Relaxed point defects in Sr2GeO4 (Pna21)

Each is one defect in a periodic cell, named by the atoms that it adds and removes. Nearby atoms may have rearranged, and its site needn't be the most stable one. Unless it was free, the lattice is the bulk crystal's, which may come from another functional.

P in place of one Ge atom (Ge15O64PSr32, charge -1), loosely relaxed in r2SCAN:
112
Lattice="0 5.8771 -9.9356 0 -5.8771 -9.9356 -14.3065 0 0" pbc="T T T"
O -11.442 0.772 -18.543
O -6.681 0.109 -17.697
O -0.148 -0.3 -17.102
Sr -8.986 1.322 -17.146
O -3.584 -0.056 -16.277
Sr -12.573 1.258 -16.281
Sr -5.426 1.714 -16.19
O -10.029 -0.206 -15.547
Ge -3.812 -1.329 -15.064
Ge -10.947 -1.64 -14.982
Sr -7.836 -1.616 -14.879
O -7.728 1.621 -14.898
O -5.446 -1.898 -14.751
Sr -0.615 -1.252 -14.755
O -12.48 -0.83 -14.573
O -0.371 1.368 -14.618
O -12.347 2.912 -14.477
O -5.177 0.958 -13.742
O -2.925 -0.936 -13.563
O -10.036 -2.18 -13.54
Sr -10.539 1.347 -13.538
Ge -6.875 1.296 -13.373
Sr -2.85 1.612 -13.405
P -13.991 1.47 -13.159
O -0.518 -2.863 -12.61
O -7.54 -0.19 -12.646
O -0.341 2.83 -12.551
O -0.483 0.293 -12.419
O -7.058 2.652 -12.263
O -7.072 -3.232 -12.233
Sr -5.318 -1.374 -12.212
Sr -12.431 4.315 -12.205
Sr -5.307 4.496 -12.225
Sr -12.519 -1.61 -12.137
O -3.604 -3.042 -11.315
Sr -8.91 -1.775 -11.312
O -10.738 0.039 -11.334
O -3.51 2.865 -11.284
Sr -8.875 4.105 -11.296
Sr -1.844 -1.264 -11.187
Sr -1.725 4.67 -11.241
O -11.346 2.739 -10.71
O -11.451 -3.131 -10.574
O -4.153 0.139 -10.632
Ge -10.532 -4.591 -10.068
Ge -3.389 -4.271 -10.063
Ge -10.495 1.281 -10.093
Sr -13.654 -4.566 -9.98
Sr -13.688 1.403 -9.998
Sr -6.519 1.565 -9.976
Ge -3.336 1.622 -10.033
Sr -6.53 -4.248 -9.914
O -6.498 -1.682 -9.904
O -13.728 -1.161 -9.914
O -6.525 4.114 -9.89
O -1.748 -4.84 -9.762
O -13.7 4.636 -9.839
O -8.926 -3.956 -9.725
O -8.892 1.907 -9.733
O -1.722 1.031 -9.642
O -9.101 -0.924 -8.917
O -1.992 3.921 -8.816
O -9.115 4.905 -8.836
O -1.98 -1.95 -8.749
O -4.242 -3.797 -8.555
O -11.43 0.909 -8.609
O -4.294 2.03 -8.575
Sr -11.384 4.134 -8.55
Sr -11.346 -1.655 -8.482
Sr -4.292 -1.227 -8.482
Sr -4.29 4.594 -8.502
Ge -0.291 -1.596 -8.412
Ge -7.463 -1.344 -8.437
Ge -0.337 4.28 -8.355
Ge -7.455 4.508 -8.416
O -13.88 -3.124 -7.816
O -6.716 0.12 -7.731
O -13.886 2.784 -7.743
Sr -1.865 -4.276 -7.262
O -7.217 -2.704 -7.343
O -7.257 3.193 -7.261
O -14.283 -0.368 -7.191
Sr -8.991 1.314 -7.209
Sr -1.807 1.512 -7.156
O -10.649 -2.877 -6.472
O -3.584 -0.083 -6.322
Sr -12.585 1.253 -6.307
Sr -5.438 1.71 -6.267
O -10.817 3.014 -6.331
O -9.973 -0.362 -5.771
O -2.969 3.075 -5.692
O -2.765 -2.799 -5.574
Ge -11.054 -1.74 -5.085
Ge -3.684 -1.345 -5.079
Sr -7.849 -1.683 -4.983
Sr -0.261 -1.521 -4.9
O -0.63 1.234 -4.917
O -7.809 1.662 -4.913
O -5.334 -1.933 -4.82
O -12.274 -0.444 -4.558
O -5.201 0.971 -3.837
O -12.427 2.245 -3.845
Sr -10.231 1.078 -3.692
O -9.982 -2.09 -3.618
O -2.843 -0.882 -3.563
Sr -2.902 1.673 -3.572
Ge -6.883 1.309 -3.43
Ge -14.014 1.599 -3.443
O -7.564 -0.19 -2.748
O -14.192 0.229 -2.336
O -10.701 0.058 -1.399
O -4.259 0.136 -0.65

P in place of one Ge atom (Ge15O64PSr32, charge +1), loosely relaxed in r2SCAN:
112
Lattice="0 5.8771 -9.9356 0 -5.8771 -9.9356 -14.3065 0 0" pbc="T T T"
O -6.732 0.148 -17.649
O -0.06 -0.254 -17.237
Sr -8.981 1.344 -17.163
O -3.603 -0.026 -16.272
Sr -12.582 1.198 -16.197
Sr -5.416 1.74 -16.23
O -10.13 -0.156 -15.591
Ge -10.963 -1.649 -15.04
Ge -3.807 -1.281 -15.036
Sr -7.811 -1.653 -14.882
Sr -0.672 -1.315 -14.909
O -0.619 1.256 -14.869
O -7.825 1.709 -14.86
O -5.421 -1.909 -14.709
O -12.597 -1.081 -14.718
O -5.216 0.957 -13.792
O -12.334 1.915 -13.741
O -10.06 -2.073 -13.546
O -2.905 -0.85 -13.544
Sr -10.06 1.21 -13.471
Sr -2.921 1.705 -13.501
Ge -6.881 1.337 -13.387
Ge -14.016 1.584 -13.369
O -0.426 -2.819 -12.67
O -7.631 -0.132 -12.698
O -0.414 3.081 -12.689
O -7.125 -3.208 -12.286
O -14.273 0.248 -12.255
O -7.125 2.691 -12.283
Sr -12.487 -1.58 -12.196
Sr -5.337 -1.339 -12.198
Sr -12.462 4.267 -12.204
Sr -5.319 4.533 -12.19
O -3.577 -2.971 -11.311
O -10.717 0.033 -11.293
O -3.551 2.902 -11.326
Sr -1.738 4.692 -11.264
Sr -8.902 -1.742 -11.235
Sr -1.754 -1.194 -11.247
Sr -8.883 4.129 -11.204
O -11.312 2.774 -10.663
O -11.387 -3.138 -10.644
O -4.246 0.201 -10.63
Ge -10.511 -4.587 -10.056
Ge -3.368 -4.218 -10.069
Ge -10.505 1.289 -10.063
Ge -3.364 1.66 -10.075
Sr -13.678 1.335 -9.963
Sr -13.664 -4.563 -9.948
Sr -6.505 -4.25 -9.941
O -6.555 -1.671 -9.899
O -13.674 -1.226 -9.881
Sr -6.501 1.61 -9.943
O -6.542 4.186 -9.883
O -13.659 4.623 -9.902
O -1.744 -4.829 -9.764
O -8.891 -3.977 -9.739
O -1.751 1.038 -9.735
O -8.88 1.873 -9.718
O -1.965 -1.976 -8.81
O -9.153 -0.986 -8.763
O -1.966 3.917 -8.83
O -9.128 4.912 -8.805
O -4.265 -3.778 -8.574
O -11.431 0.876 -8.581
O -4.273 2.102 -8.589
O -11.396 -4.981 -8.543
Sr -11.452 -1.699 -8.546
Sr -4.252 -1.219 -8.525
Sr -11.412 4.181 -8.521
Sr -4.246 4.658 -8.519
Ge -0.301 -1.598 -8.401
Ge -7.468 -1.335 -8.402
Ge -0.299 4.284 -8.421
Ge -7.459 4.54 -8.391
O -13.834 -3.071 -7.736
O -6.73 0.14 -7.711
O -13.869 2.803 -7.741
O -7.228 -2.674 -7.281
O -0.071 -0.281 -7.252
O -7.255 3.202 -7.265
Sr -1.827 -4.272 -7.235
Sr -8.994 1.338 -7.227
Sr -1.845 1.595 -7.23
O -3.62 -0.03 -6.353
Sr -12.604 1.241 -6.32
Sr -5.42 1.755 -6.294
O -10.744 2.976 -6.341
O -10.76 -2.708 -6.189
O -2.927 3.14 -5.665
O -2.836 -2.706 -5.641
O -10.168 -0.312 -5.644
P -10.907 -1.586 -5.137
Ge -3.765 -1.273 -5.101
Sr -7.732 -1.625 -4.977
Sr -0.62 -1.317 -4.939
O -12.368 -1.177 -4.884
O -0.622 1.262 -4.942
O -7.843 1.628 -4.929
O -5.365 -1.936 -4.766
O -5.219 0.946 -3.86
O -12.329 1.901 -3.873
O -10.185 -1.987 -3.816
O -2.871 -0.809 -3.614
Sr -2.93 1.729 -3.556
Sr -10.061 1.263 -3.499
Ge -14.008 1.596 -3.45
Ge -6.886 1.312 -3.449
O -7.63 -0.165 -2.762
O -14.213 0.215 -2.374
O -10.707 0.027 -1.354
O -4.254 0.201 -0.684

P in place of one Ge atom (Ge15O64PSr32, charge +1), loosely relaxed in HSE06:
112
Lattice="0 5.8771 -9.9356 0 -5.8771 -9.9356 -14.3065 0 0" pbc="T T T"
O -6.736 0.143 -17.662
O -0.133 -0.245 -17.182
Sr -9 1.338 -17.152
O -3.626 -0.027 -16.289
Sr -12.596 1.175 -16.233
Sr -5.454 1.729 -16.232
O -10.064 -0.213 -15.585
Ge -10.935 -1.673 -15.038
Ge -3.768 -1.273 -15.042
Sr -7.767 -1.634 -14.889
Sr -0.616 -1.395 -14.913
O -7.793 1.687 -14.837
O -5.362 -1.92 -14.689
O -12.542 -1.048 -14.697
O -0.487 1.253 -14.644
O -5.208 0.934 -13.801
O -12.554 1.857 -13.665
O -10.037 -2.116 -13.556
O -2.836 -0.805 -13.584
Sr -10.077 1.18 -13.499
Sr -2.965 1.709 -13.496
O -10.092 3.692 -13.535
Ge -6.86 1.318 -13.367
P -14.025 1.597 -13.344
O -0.344 2.894 -12.759
O -0.382 -2.787 -12.673
O -7.604 -0.152 -12.694
O -14.202 0.449 -12.336
O -7.061 -3.237 -12.236
Sr -12.438 -1.607 -12.188
Sr -5.326 -1.351 -12.188
O -7.052 2.655 -12.245
Sr -12.433 4.287 -12.171
Sr -5.313 4.535 -12.189
O -3.52 -2.971 -11.344
Sr -1.738 -1.185 -11.266
O -10.684 0.035 -11.32
O -3.503 2.905 -11.342
Sr -8.869 4.117 -11.252
Sr -8.868 -1.753 -11.247
Sr -1.739 4.707 -11.239
O -11.435 -3.168 -10.611
O -4.242 0.214 -10.642
O -11.431 2.709 -10.603
Ge -10.534 -4.612 -10.06
Ge -3.377 -4.207 -10.092
Ge -10.526 1.265 -10.059
Ge -3.362 1.666 -10.089
Sr -13.677 -4.559 -9.94
Sr -6.539 -4.254 -9.916
O -6.54 -1.698 -9.872
O -13.705 -1.216 -9.914
Sr -13.658 1.339 -9.87
Sr -6.529 1.63 -9.915
O -6.535 4.183 -9.88
O -13.705 4.635 -9.87
O -1.764 -4.824 -9.763
O -1.743 1.062 -9.772
O -8.933 -3.978 -9.725
O -8.924 1.896 -9.724
O -1.976 -1.939 -8.843
O -9.13 -0.982 -8.811
O -1.979 3.939 -8.822
O -9.124 4.9 -8.825
O -11.444 -5.064 -8.585
O -4.261 -3.754 -8.6
O -11.432 0.809 -8.582
O -4.26 2.107 -8.606
Sr -11.401 -1.733 -8.529
Sr -4.263 -1.204 -8.541
Sr -11.388 4.152 -8.528
Sr -4.265 4.659 -8.528
Ge -0.314 -1.588 -8.427
Ge -7.467 -1.336 -8.395
Ge -0.324 4.299 -8.386
Ge -7.464 4.541 -8.404
O -13.906 -3.07 -7.735
O -6.726 0.142 -7.729
O -13.901 2.828 -7.693
Sr -1.886 -4.257 -7.284
O -7.25 -2.661 -7.263
O -0.081 -0.256 -7.302
O -7.238 3.213 -7.277
Sr -8.988 1.334 -7.209
Sr -1.858 1.6 -7.241
O -3.615 -0.058 -6.35
O -10.783 2.97 -6.355
O -10.814 -2.93 -6.329
Sr -12.581 1.2 -6.284
Sr -5.433 1.738 -6.292
O -2.872 3.16 -5.657
O -2.8 -2.725 -5.622
O -10.023 -0.238 -5.614
Ge -10.931 -1.672 -5.095
Ge -3.745 -1.295 -5.097
Sr -0.623 -1.269 -4.991
Sr -7.754 -1.652 -4.935
O -0.61 1.28 -4.914
O -7.768 1.702 -4.911
O -5.336 -1.956 -4.76
O -12.552 -1.086 -4.76
O -5.191 0.939 -3.863
O -12.325 1.936 -3.844
O -2.846 -0.824 -3.62
Sr -2.926 1.712 -3.578
Sr -10.038 1.224 -3.545
Ge -6.846 1.32 -3.438
Ge -13.99 1.599 -3.428
O -7.592 -0.161 -2.778
O -14.227 0.238 -2.338
O -10.681 0.028 -1.378
O -4.261 0.214 -0.687

P in place of one Ge atom (Ge15O64PSr32, charge -1), relaxed in HSE06:
112
Lattice="0 5.8771 -9.9356 0 -5.8771 -9.9356 -14.3065 0 0" pbc="T T T"
O -11.449 0.756 -18.559
O -6.702 0.116 -17.702
O -0.177 -0.311 -17.09
Sr -8.992 1.328 -17.136
O -3.614 -0.061 -16.292
Sr -12.592 1.27 -16.283
Sr -5.442 1.711 -16.19
O -10.017 -0.209 -15.531
Ge -3.801 -1.326 -15.069
Ge -10.94 -1.633 -14.98
Sr -7.823 -1.631 -14.867
O -7.721 1.634 -14.88
O -5.425 -1.902 -14.743
Sr -0.599 -1.232 -14.743
O -12.461 -0.829 -14.563
O -0.362 1.372 -14.602
O -12.342 2.902 -14.479
O -5.17 0.962 -13.754
O -10.032 -2.192 -13.553
O -2.909 -0.912 -13.583
Sr -10.563 1.339 -13.533
Ge -6.859 1.293 -13.37
Sr -2.855 1.619 -13.415
P -13.987 1.475 -13.148
O -7.509 -0.198 -12.657
O -0.505 -2.849 -12.624
O -0.327 2.838 -12.557
O -0.483 0.321 -12.391
O -7.052 -3.252 -12.22
Sr -5.308 -1.377 -12.212
O -7.041 2.629 -12.244
Sr -12.419 4.31 -12.212
Sr -5.301 4.491 -12.223
Sr -12.507 -1.626 -12.132
O -3.578 -3.046 -11.328
Sr -8.886 -1.77 -11.321
O -10.72 0.044 -11.345
O -3.483 2.855 -11.292
Sr -8.859 4.105 -11.3
Sr -1.833 -1.258 -11.193
Sr -1.716 4.664 -11.243
O -11.369 2.732 -10.703
O -11.464 -3.152 -10.571
O -4.161 0.149 -10.628
Ge -10.536 -4.599 -10.072
Ge -3.4 -4.268 -10.072
Ge -10.508 1.282 -10.097
Sr -13.668 -4.574 -9.964
Sr -13.706 1.403 -9.983
Sr -6.534 1.575 -9.96
Ge -3.34 1.624 -10.033
Sr -6.544 -4.242 -9.904
O -6.495 -1.69 -9.887
O -13.733 -1.158 -9.904
O -6.527 4.108 -9.87
O -1.765 -4.836 -9.76
O -13.708 4.643 -9.817
O -8.942 -3.959 -9.72
O -8.915 1.908 -9.726
O -1.738 1.032 -9.626
O -9.089 -0.929 -8.93
O -1.978 -1.941 -8.763
O -1.997 3.939 -8.828
O -9.113 4.897 -8.844
O -4.252 -3.779 -8.575
O -11.441 0.893 -8.622
O -4.299 2.05 -8.589
Sr -11.376 4.135 -8.554
Sr -11.324 -1.654 -8.503
Sr -4.283 -1.226 -8.493
Sr -4.287 4.596 -8.515
Ge -0.296 -1.601 -8.412
Ge -7.463 -1.34 -8.434
Ge -7.462 4.512 -8.411
Ge -0.352 4.281 -8.349
O -13.907 -3.131 -7.82
O -6.731 0.129 -7.736
O -13.923 2.778 -7.745
Sr -1.886 -4.275 -7.273
O -7.226 -2.686 -7.331
O -14.299 -0.387 -7.184
Sr -8.998 1.315 -7.205
O -7.27 3.21 -7.248
Sr -1.816 1.505 -7.148
O -10.657 -2.872 -6.501
O -3.596 -0.098 -6.329
Sr -12.607 1.258 -6.307
Sr -5.444 1.709 -6.268
O -10.846 3.03 -6.331
O -9.96 -0.372 -5.769
O -2.944 3.088 -5.686
O -2.751 -2.789 -5.573
Ge -11.04 -1.748 -5.094
Ge -3.676 -1.347 -5.078
Sr -7.839 -1.683 -4.977
Sr -0.256 -1.523 -4.901
O -0.628 1.218 -4.904
O -7.798 1.661 -4.899
O -5.313 -1.943 -4.802
O -12.259 -0.459 -4.579
O -5.197 0.977 -3.85
O -12.438 2.241 -3.846
Sr -10.25 1.074 -3.705
O -9.974 -2.117 -3.63
O -2.845 -0.864 -3.57
Sr -2.907 1.675 -3.579
Ge -6.871 1.302 -3.425
Ge -14.018 1.602 -3.439
O -7.534 -0.2 -2.752
O -14.178 0.242 -2.326
O -10.675 0.063 -1.41
O -4.276 0.149 -0.649

One interstitial B atom (BGe16O64Sr32, charge +3), loosely relaxed in r2SCAN:
113
Lattice="0 5.8771 -9.9356 0 -5.8771 -9.9356 -14.3065 0 0" pbc="T T T"
O -6.708 0.097 -17.689
O -0.014 -0.322 -17.179
Sr -9.025 1.321 -17.206
Sr -1.753 1.415 -17.1
O -3.614 -0.002 -16.258
Sr -5.512 1.694 -16.274
Sr -12.541 1.153 -16.207
O -10.087 -0.239 -15.656
Ge -3.816 -1.296 -15.07
Ge -10.942 -1.693 -15.044
Sr -7.828 -1.602 -14.974
Sr -0.594 -1.37 -14.904
O -7.787 1.598 -14.902
O -5.429 -1.947 -14.775
O -0.716 1.155 -14.797
O -12.529 -1.019 -14.672
O -5.204 0.893 -13.841
O -12.402 2.036 -13.828
O -9.987 -2.133 -13.585
O -2.911 -0.959 -13.559
Sr -2.979 1.799 -13.603
Sr -10.115 1.176 -13.523
O -10.007 3.7 -13.541
Ge -6.872 1.255 -13.41
Ge -14.045 1.606 -13.37
O -7.596 -0.217 -12.714
O -0.489 3.078 -12.672
O -0.454 -2.787 -12.591
O -6.731 -3.4 -12.323
Sr -5.338 -1.323 -12.287
O -7.105 2.598 -12.289
Sr -12.456 -1.578 -12.2
O -14.177 0.28 -12.212
Sr -12.439 4.265 -12.176
Sr -5.366 4.358 -12.002
O -3.462 2.928 -11.366
Sr -8.912 -1.778 -11.3
Sr -1.724 -1.068 -11.307
O -10.704 0.017 -11.333
Sr -8.93 4.08 -11.288
Sr -1.722 4.752 -11.225
O -3.558 -2.815 -11.138
O -4.314 0.281 -10.745
O -11.454 -3.133 -10.628
O -11.459 2.707 -10.601
Ge -10.534 -4.59 -10.111
Ge -10.563 1.248 -10.067
Ge -3.38 1.677 -10.118
Sr -13.654 -4.489 -9.976
Sr -6.552 -4.311 -9.974
Ge -3.396 -4.182 -10.016
O -6.644 -1.75 -9.97
Sr -13.691 1.342 -9.956
Sr -6.61 1.567 -9.991
O -6.535 4.144 -9.904
O -13.695 4.694 -9.922
O -8.923 -3.936 -9.807
O -14.002 -1.305 -9.807
O -1.74 -4.661 -9.688
O -1.81 0.976 -9.714
O -8.965 1.915 -9.729
Sr -4.529 -1.216 -8.859
O -9.128 4.966 -8.903
O -9.153 -0.932 -8.842
O -1.967 3.976 -8.8
O -11.42 -5.017 -8.609
O -11.486 0.756 -8.601
O -4.277 2.123 -8.634
O -4.299 -3.747 -8.532
Sr -11.372 -1.769 -8.506
Sr -11.384 4.178 -8.525
Sr -4.261 4.688 -8.517
Ge -7.514 -1.368 -8.438
Ge -0.271 4.287 -8.434
Ge -7.495 4.53 -8.449
Ge -0.296 -1.592 -8.189
O -2.168 -1.736 -8.023
O -6.635 0.082 -7.828
O -13.875 2.774 -7.795
O -13.931 -3.129 -7.678
O -7.259 -2.677 -7.293
Sr -9.009 1.293 -7.252
Sr -1.8 1.684 -7.275
O -7.323 3.188 -7.329
O -0.094 -0.256 -7.098
B -2.68 -1.586 -6.753
O -3.492 -0.45 -6.491
Sr -5.477 1.894 -6.496
O -10.754 2.933 -6.352
O -10.783 -2.924 -6.344
Sr -12.573 1.229 -6.302
O -2.523 -2.472 -5.756
O -2.991 3.102 -5.731
O -9.876 -0.299 -5.645
Ge -10.885 -1.674 -5.092
O -7.674 1.656 -4.998
Sr -7.779 -1.744 -4.94
O -0.636 1.457 -4.923
Ge -4.099 -0.765 -4.755
Sr -0.517 -1.139 -4.692
O -12.42 -0.891 -4.715
O -5.224 -2.084 -4.647
O -5.047 0.746 -4.275
O -12.327 2.082 -3.848
O -2.809 -0.579 -3.594
Sr -10.086 1.192 -3.623
Ge -6.743 1.202 -3.579
Ge -13.977 1.68 -3.432
Sr -2.793 2.006 -3.444
O -7.408 -0.268 -2.858
O -14.232 0.259 -2.415
O -10.673 0.052 -1.439
O -4.221 0.241 -0.716

One interstitial B atom (BGe16O64Sr32, charge +1), loosely relaxed in r2SCAN:
113
Lattice="0 5.8771 -9.9356 0 -5.8771 -9.9356 -14.3065 0 0" pbc="T T T"
O -11.408 0.728 -18.405
O -6.741 0.102 -17.677
O -0.123 -0.262 -17.22
Sr -1.876 1.602 -17.15
Sr -9.051 1.079 -17.033
O -3.709 0.01 -16.381
Sr -5.392 1.965 -16.357
Sr -12.642 1.197 -16.182
O -9.95 -0.287 -15.395
Ge -3.788 -1.218 -15.101
O -7.721 1.945 -15.058
Ge -10.935 -1.707 -14.927
Sr -7.739 -1.711 -14.893
O -0.637 1.344 -14.86
Sr -0.643 -1.266 -14.848
O -5.335 -1.997 -14.716
O -12.529 -1.012 -14.656
O -5.209 0.934 -13.938
O -12.352 2.029 -13.761
O -2.89 -0.73 -13.625
Ge -6.839 1.454 -13.579
O -10.024 -2.247 -13.48
Sr -10.056 1.386 -13.535
Sr -3.012 1.821 -13.466
Ge -14.021 1.64 -13.36
O -7.633 -0.015 -12.938
O -0.441 -2.772 -12.707
O -0.429 3.087 -12.604
O -7.115 2.716 -12.369
Sr -5.237 -1.28 -12.254
O -14.238 0.266 -12.283
O -7.035 -3.104 -12.207
Sr -12.478 4.317 -12.209
Sr -12.487 -1.6 -12.141
Sr -5.304 4.575 -12.108
Sr -8.799 -1.457 -11.476
O -3.508 -2.996 -11.416
O -10.741 0.103 -11.444
Sr -1.748 -1.159 -11.32
O -3.571 2.995 -11.187
Sr -8.898 4.105 -11.22
Sr -1.727 4.707 -11.246
O -4.04 0.261 -10.865
O -11.27 2.82 -10.667
O -11.676 -3.217 -10.471
Sr -6.455 1.559 -10.205
Ge -3.406 -4.168 -10.092
Ge -10.522 1.285 -10.147
Ge -3.3 1.666 -10.055
Ge -10.71 -4.605 -10.008
Sr -13.695 1.363 -9.982
Sr -13.802 -4.589 -9.868
Sr -6.484 -4.344 -9.937
O -13.712 -1.169 -9.894
O -6.541 4.108 -9.886
O -13.687 4.604 -9.874
O -6.466 -1.045 -9.818
O -8.837 1.668 -9.809
O -1.86 -4.915 -9.692
O -9.022 -3.983 -9.624
O -1.726 0.992 -9.638
O -9.486 -1.666 -9.167
B -8.784 -2.742 -8.932
O -1.948 -2.088 -8.918
O -1.962 3.818 -8.82
O -4.362 -3.606 -8.682
O -9.127 4.758 -8.733
Sr -4.086 -1.082 -8.556
O -11.402 0.874 -8.64
O -4.316 1.898 -8.583
Sr -11.476 4.089 -8.496
Sr -4.23 4.575 -8.537
Sr -11.681 -1.666 -8.384
Ge -0.346 -1.598 -8.437
Ge -0.316 4.253 -8.388
Ge -7.427 4.453 -8.383
O -7.694 -2.805 -8.094
Ge -7.188 -0.86 -8.133
O -13.872 -3.063 -7.742
O -13.819 2.803 -7.716
O -0.088 -0.296 -7.28
O -7.187 3.118 -7.251
Sr -9.116 1.478 -7.242
Sr -1.776 1.623 -7.18
O -5.866 -1.137 -6.932
O -10.754 -2.983 -6.297
Sr -5.385 1.644 -6.253
O -10.808 2.989 -6.303
Sr -12.593 1.184 -6.249
O -3.428 0.111 -6.101
O -10.134 -0.187 -5.804
O -2.935 -2.675 -5.733
O -2.818 3.251 -5.713
Ge -10.93 -1.646 -5.141
Ge -3.797 -1.26 -5.04
Sr -0.675 -1.323 -4.97
Sr -7.637 -1.413 -4.904
O -0.586 1.242 -4.908
O -7.766 1.585 -4.875
O -12.56 -1.051 -4.808
O -5.281 -2.049 -4.472
O -5.211 0.91 -3.806
O -12.319 1.963 -3.822
Sr -2.897 1.7 -3.665
O -10.008 -1.928 -3.627
Sr -10.064 1.123 -3.564
O -2.846 -0.89 -3.541
Ge -6.839 1.382 -3.352
Ge -13.993 1.62 -3.413
O -7.592 -0.028 -2.552
O -14.212 0.301 -2.266
O -10.65 0.057 -1.329
O -4.368 0.259 -0.604

One interstitial B atom (BGe16O64Sr32, charge +2, atomic moments summing to 0.8 μB), loosely relaxed in r2SCAN:
113
Lattice="0 5.8771 -9.9356 0 -5.8771 -9.9356 -14.3065 0 0" pbc="T T T"
O -6.717 0.125 -17.691
O -14.265 -0.376 -17.192
Sr -9.015 1.326 -17.171
Sr -1.713 1.34 -17.149
O -3.608 -0.026 -16.261
Sr -5.488 1.709 -16.266
Sr -12.526 1.137 -16.199
O -10.102 -0.227 -15.621
Ge -3.825 -1.304 -15.056
Ge -10.956 -1.694 -15.031
Sr -7.846 -1.602 -14.927
Sr -0.615 -1.379 -14.895
O -7.783 1.621 -14.89
O -5.456 -1.898 -14.751
O -0.701 1.131 -14.827
O -12.553 -1.045 -14.664
O -5.195 0.916 -13.82
O -12.407 2.012 -13.805
Sr -3.012 1.987 -13.673
O -10.014 -2.124 -13.565
O -2.91 -0.986 -13.553
Sr -10.107 1.189 -13.496
O -10.025 3.714 -13.532
Ge -6.861 1.3 -13.396
Ge -14.066 1.593 -13.386
O -7.609 -0.152 -12.677
O -0.528 3.073 -12.721
O -0.449 -2.8 -12.606
O -7.023 -3.241 -12.273
Sr -5.358 -1.31 -12.272
O -7.098 2.666 -12.304
Sr -12.463 -1.588 -12.188
O -14.19 0.272 -12.223
Sr -12.463 4.24 -12.198
Sr -5.353 4.471 -12.057
Sr -8.903 -1.769 -11.275
Sr -1.737 -1.074 -11.314
O -10.714 0.014 -11.315
O -3.505 2.956 -11.346
Sr -8.935 4.093 -11.267
Sr -1.747 4.752 -11.244
O -3.588 -2.82 -11.13
O -4.328 0.289 -10.735
O -11.433 -3.15 -10.628
O -11.449 2.704 -10.604
Ge -10.526 -4.606 -10.083
Ge -10.553 1.25 -10.055
Ge -3.393 1.688 -10.117
Sr -13.628 -4.532 -10.014
Sr -6.562 -4.283 -9.958
Ge -3.391 -4.18 -10.001
Sr -13.678 1.298 -9.958
Sr -6.585 1.602 -9.981
O -13.703 4.659 -9.952
O -6.625 -1.732 -9.928
O -13.919 -1.319 -9.879
O -6.538 4.162 -9.902
O -1.728 -4.689 -9.749
O -8.93 -3.938 -9.743
O -1.812 0.989 -9.741
O -8.953 1.914 -9.723
O -9.135 4.948 -8.869
Sr -4.481 -1.208 -8.85
O -9.14 -0.92 -8.815
O -1.969 3.984 -8.793
O -11.418 -5.044 -8.592
O -11.468 0.758 -8.589
O -4.284 2.115 -8.618
O -4.294 -3.75 -8.519
Sr -11.35 -1.783 -8.503
Sr -11.399 4.167 -8.526
Ge -0.262 4.248 -8.454
Sr -4.28 4.656 -8.509
Ge -7.496 -1.343 -8.404
Ge -7.487 4.541 -8.436
Ge -0.216 -1.664 -8.271
O -2.034 -1.973 -8.21
O -13.809 -3.186 -7.766
O -6.638 0.116 -7.798
O -13.866 2.73 -7.832
O -7.257 -2.653 -7.254
Sr -1.811 1.652 -7.281
O -7.297 3.209 -7.304
O -0.05 -0.313 -7.183
Sr -8.999 1.311 -7.229
B -2.53 -1.691 -6.921
O -3.185 -0.501 -6.77
Sr -5.48 1.888 -6.386
O -10.765 2.945 -6.351
O -10.769 -2.926 -6.335
Sr -12.563 1.2 -6.308
O -2.415 -2.57 -5.902
O -3.045 3.065 -5.721
O -9.918 -0.271 -5.631
Ge -10.897 -1.671 -5.09
O -0.618 1.456 -4.958
O -7.707 1.663 -4.968
Sr -7.766 -1.711 -4.896
Ge -4.181 -0.615 -4.894
Sr -0.591 -1.127 -4.75
O -12.463 -0.94 -4.737
O -5.174 -2.085 -4.634
O -5.129 0.922 -3.839
O -12.32 2.046 -3.844
O -2.879 -0.641 -3.655
Sr -10.074 1.192 -3.576
Ge -6.849 1.304 -3.463
Ge -13.98 1.667 -3.452
Sr -2.818 1.959 -3.424
O -7.541 -0.181 -2.769
O -14.256 0.244 -2.445
O -10.704 0.033 -1.403
O -4.23 0.24 -0.667
